Relaxed structures from a DFT study of one added water molecule (whole or as two hydroxyls) in amorphous In-Ga oxide (In:Ga = 3:1)

They can include metastable forms and reference structures, such as a clean host or a free molecule. Learned potentials proposed many of the starting structures, and made any amorphous part.

A periodic cell (Ga18H2In54O109), relaxed in HSE06:
183
Lattice="13.272 0 0 0 13.272 0 0 0 13.272" pbc="T T T"
O 9.015 4.292 0.077
O 11.558 2.45 0.197
O 5.223 12.989 0.22
O 5.953 2.457 0.282
O 3.851 5.269 0.31
O 1.274 6.719 0.308
O 3.279 2.397 0.397
O 9.036 9.562 0.403
O 3.748 10.532 0.638
In 12.165 0.416 0.755
O 5.894 7.449 0.77
In 9.388 11.535 0.942
O 11.497 5.443 1.108
In 7.014 0.752 1.194
In 12.964 3.767 1.177
Ga 7.391 6.401 1.2
In 12.72 7.21 1.238
Ga 12.524 10.432 1.178
In 9.75 2.761 1.34
O 6.377 10.426 1.385
In 4.83 3.811 1.455
O 0.338 9.08 1.694
O 0.248 1.642 1.825
O 1.675 4.086 1.802
O 13.081 12.059 1.78
O 6.634 4.841 1.863
In 4.266 12.161 1.926
In 2.454 6.017 2
Ga 9.429 8.76 1.997
In 4.942 9.005 1.993
O 10.857 10.435 2.121
In 2.231 2.014 2.203
O 10.929 7.735 2.204
O 10.717 1.092 2.401
O 8.075 2.016 2.61
Ga 10.322 5.972 2.59
O 8.5 7.037 2.584
O 3.218 7.956 2.591
O 8.418 12.365 2.612
O 2.739 0.022 2.735
O 9.474 4.361 2.824
O 5.832 0.078 2.854
O 4.035 2.764 3.074
O 12.2 3.769 3.101
O 0.611 6.651 3.095
O 3.977 5.387 3.45
O 8.391 9.504 3.38
In 6.955 11.102 3.401
In 7.614 3.915 3.485
O 4.844 10.791 3.494
In 0.949 12.496 3.53
In 1.429 8.668 3.595
In 12.196 1.84 3.732
O 5.948 8.051 3.698
In 9.108 0.564 3.894
O 2.005 10.683 3.855
In 11.265 10.451 4.117
Ga 7.731 7.909 4.216
In 5.188 1.409 4.297
In 13.007 5.132 4.346
O 10.951 6.091 4.409
O 0.738 1.198 4.497
Ga 3.617 3.986 4.641
In 4.438 7.03 4.667
O 6.178 3.248 4.777
O 12.565 11.956 4.762
O 1.69 4.323 4.892
O 13.011 9.2 4.937
O 10.785 1.014 5.104
In 3.565 11.383 5.102
O 7.975 6.116 5.151
O 10.291 9.093 5.271
O 9.872 11.729 5.274
O 7.628 0.906 5.367
O 2.595 7.697 5.43
Ga 9.661 5.357 5.534
O 3.514 2.349 5.552
O 9.183 3.598 5.649
O 7.161 11.068 5.688
O 4.691 13.114 5.662
O 12.363 3.395 5.892
In 1.123 2.585 6.041
In 11.615 7.727 5.955
O 7.89 8.608 5.997
Ga 8.977 10.208 6.087
Ga 11.318 12.628 6.095
O 3.946 5.14 6.211
O 13.137 6.288 6.158
Ga 0.296 10.521 6.178
O 1.681 11.801 6.177
In 7.399 2.82 6.537
In 1.941 5.835 6.466
O 5.52 7.351 6.501
O 4.242 10.067 6.512
In 6.584 12.877 6.59
In 10.595 2.367 6.761
Ga 7.105 6.434 6.817
In 6.145 9.372 6.801
O 10.471 6.066 7.044
O 12.125 11.197 7.168
In 3.973 1.478 7.391
O 6.63 4.659 7.374
In 2.954 8.732 7.366
O 11.34 0.531 7.541
O 6.057 1.572 7.584
O 1.035 9.498 7.59
O 1.783 1.477 7.686
O 1.096 4.2 7.656
In 12.35 4.89 7.653
Ga 4.821 4.699 7.815
O 9.371 10.59 7.946
O 11.359 8.503 7.965
In 1.601 12.68 7.979
O 8.781 2.07 8.1
O 2.012 6.988 8.175
O 11.078 3.506 8.431
O 7.913 6.983 8.367
O 3.642 12.902 8.36
O 3.917 3.264 8.555
Ga 11.211 10.324 8.557
O 6.666 12.49 8.636
O 6.463 9.802 8.786
In 9.997 7.048 8.943
In 0.178 8.07 8.888
In 1.87 3.155 9.295
O 4.948 5.818 9.284
O 12.319 6.302 9.255
O 3.867 8.618 9.265
In 10.62 0.267 9.393
In 7.239 1.286 9.418
In 8.034 11.111 9.457
In 9.617 3.595 9.841
O 0.888 12.288 9.776
O 11.152 11.644 9.912
In 4.812 12.396 9.888
In 6.955 6.063 10.026
In 3.115 6.712 9.973
O 0.191 2.066 10.065
Ga 5.397 9.113 10.12
O 12.44 9.485 10.101
H 4.457 3.462 10.29
O 9.072 5.629 10.341
O 8.698 13.104 10.298
O 7.661 3.119 10.425
O 2.025 4.929 10.554
O 1.13 7.489 10.734
O 9.853 8.435 10.672
O 5.734 0.73 10.765
O 10.405 1.708 10.844
O 2.698 2.139 11.048
In 1.402 0.575 11.054
O 6.405 7.869 11.056
O 4.629 3.58 11.25
O 11.341 4.528 11.151
In 13.232 5.742 11.157
O 4.811 10.674 11.163
In 12.931 11.314 11.164
O 7.546 10.436 11.33
H 5.274 4.336 11.393
In 12.18 2.675 11.505
Ga 11.461 8.767 11.522
O 3.225 12.793 11.574
O 6.257 5.31 11.949
O 3.737 7.524 11.875
In 8.198 8.592 11.995
O 1.609 10.267 11.972
Ga 9.197 0.378 12.064
O 13.183 13.145 12.243
In 4.439 1.337 12.267
O 11.892 7.155 12.313
Ga 3.198 11.094 12.256
In 7.398 3.465 12.44
In 2.516 3.92 12.397
O 0.407 4.049 12.467
In 10.201 5.712 12.463
In 1.877 8.324 12.497
Ga 5.039 6.546 12.692
O 11.996 10.125 12.694
In 6.295 11.278 12.777
O 10.534 12.777 13.03
O 8.528 1.723 13.121
O 8.581 6.903 13.126
O 7.896 12.558 13.122

A periodic cell (Ga18In54O108), relaxed in r2SCAN:
180
Lattice="13.272 0 0 0 13.272 0 0 0 13.272" pbc="T T T"
O 8.96 4.275 0.048
O 11.491 2.458 0.226
O 5.901 2.444 0.26
O 3.838 5.249 0.328
O 1.221 6.637 0.287
O 5.231 12.95 0.279
O 9.062 9.527 0.4
O 3.242 2.344 0.508
O 3.747 10.502 0.65
In 12.136 0.433 0.781
O 5.876 7.403 0.785
In 9.412 11.508 0.926
O 11.444 5.45 1.13
Ga 12.571 10.448 1.144
In 7.018 0.712 1.205
In 12.904 3.766 1.207
Ga 7.37 6.374 1.238
In 9.685 2.76 1.337
In 12.69 7.207 1.251
O 6.396 10.373 1.413
In 4.823 3.805 1.498
O 0.404 9.068 1.58
O 13.163 12.075 1.71
O 0.218 1.658 1.845
O 1.656 4.082 1.781
O 6.635 4.812 1.898
In 2.44 6.011 2.015
Ga 9.415 8.734 2.007
In 4.942 8.963 2
In 4.239 12.119 1.969
O 10.908 10.449 2.099
In 2.193 2.015 2.348
O 10.938 7.75 2.289
O 10.685 1.067 2.409
O 8.029 2.014 2.629
Ga 10.3 5.971 2.642
O 8.497 7.019 2.623
O 3.199 7.94 2.585
O 8.422 12.351 2.592
O 2.761 0.009 2.824
O 9.465 4.345 2.847
O 5.846 0.006 2.893
O 4.06 2.737 3.116
O 12.174 3.787 3.143
O 0.587 6.664 3.113
O 3.989 5.365 3.438
O 8.406 9.502 3.403
In 6.944 11.103 3.41
In 7.605 3.928 3.549
O 4.829 10.741 3.528
In 0.947 12.494 3.543
In 1.432 8.656 3.611
In 12.184 1.833 3.733
O 5.956 8.023 3.72
O 2 10.668 3.848
In 9.091 0.539 3.905
In 11.245 10.471 4.109
Ga 7.738 7.904 4.25
In 5.237 1.381 4.327
In 12.998 5.14 4.4
O 0.789 1.271 4.456
O 10.927 6.085 4.46
Ga 3.658 3.976 4.669
In 4.449 6.997 4.705
O 12.521 12.03 4.7
O 6.138 3.284 4.833
O 1.704 4.349 4.905
O 13.005 9.218 4.93
O 10.757 1.046 5.108
In 3.549 11.384 5.125
O 7.954 6.091 5.182
O 7.524 0.909 5.314
O 10.287 9.12 5.291
O 9.855 11.774 5.285
O 2.598 7.716 5.449
O 3.492 2.336 5.557
Ga 9.644 5.357 5.603
O 9.162 3.589 5.713
O 7.166 11.056 5.702
O 4.681 13.108 5.718
O 12.374 3.439 5.941
In 11.6 7.739 5.985
O 7.905 8.587 6.036
In 1.147 2.611 6.079
Ga 8.972 10.225 6.099
Ga 11.341 12.659 6.09
O 3.976 5.172 6.197
O 13.135 6.316 6.205
Ga 0.308 10.495 6.197
O 1.636 11.832 6.155
In 1.949 5.855 6.501
In 7.389 2.788 6.565
O 5.515 7.353 6.551
O 4.244 10.101 6.568
In 6.593 12.859 6.632
In 10.636 2.372 6.768
In 6.147 9.37 6.831
Ga 7.104 6.432 6.866
O 10.46 6.086 7.095
O 12.124 11.194 7.142
In 3.949 1.423 7.382
O 6.65 4.641 7.434
In 2.969 8.737 7.412
O 11.541 0.566 7.522
O 6.062 1.555 7.619
O 1.045 9.528 7.626
O 1.768 1.478 7.702
O 1.114 4.243 7.707
In 12.353 4.904 7.723
Ga 4.822 4.703 7.83
O 9.361 10.621 7.945
O 11.359 8.527 7.99
In 1.499 12.7 7.986
O 8.862 1.693 8.055
O 1.996 7.009 8.229
O 3.913 3.25 8.446
O 7.895 6.947 8.435
O 3.567 12.887 8.414
O 10.99 3.538 8.45
Ga 11.203 10.366 8.569
O 6.619 12.445 8.675
O 6.494 9.74 8.828
In 0.159 8.112 8.942
In 9.981 7.076 8.993
In 10.39 0.36 9.211
O 4.893 5.847 9.273
O 12.295 6.319 9.328
O 3.855 8.659 9.326
In 2.023 3.284 9.355
In 7.206 1.274 9.454
In 8.034 11.083 9.499
O 11.072 11.767 9.844
O 0.908 12.341 9.846
In 4.79 12.396 9.913
In 9.697 3.663 10.019
O 0.357 2.199 10.088
In 6.898 5.955 10.057
In 3.1 6.765 10.053
O 12.401 9.597 10.099
Ga 5.407 9.102 10.175
O 7.677 3.162 10.347
O 8.616 13.081 10.344
O 9.083 5.689 10.455
O 2.066 4.983 10.692
O 9.832 8.511 10.672
O 5.704 0.753 10.811
O 10.394 1.687 10.838
O 1.091 7.55 10.796
In 1.508 0.686 11.04
O 2.915 2.298 11.143
O 6.345 7.796 11.116
O 11.363 4.469 11.222
In 13.24 5.755 11.231
O 4.777 10.679 11.198
In 12.789 11.508 11.157
O 7.483 10.366 11.346
In 12.222 2.543 11.536
Ga 11.448 8.834 11.528
O 3.204 12.818 11.648
O 6.162 5.214 11.936
O 3.698 7.571 11.968
In 8.171 8.534 12.012
O 1.535 10.32 12.037
Ga 9.202 0.372 12.059
O 13.102 0.178 12.156
O 11.853 7.212 12.339
Ga 3.155 11.081 12.276
In 4.42 1.279 12.378
In 7.32 3.472 12.396
O 0.349 4.01 12.505
In 10.194 5.713 12.505
In 2.426 3.927 12.585
In 1.817 8.37 12.611
Ga 5.034 6.52 12.662
O 11.951 10.23 12.674
In 6.276 11.236 12.808
O 10.553 12.764 13.001
O 8.473 1.709 13.098
O 7.901 12.515 13.117
O 8.576 6.896 13.196
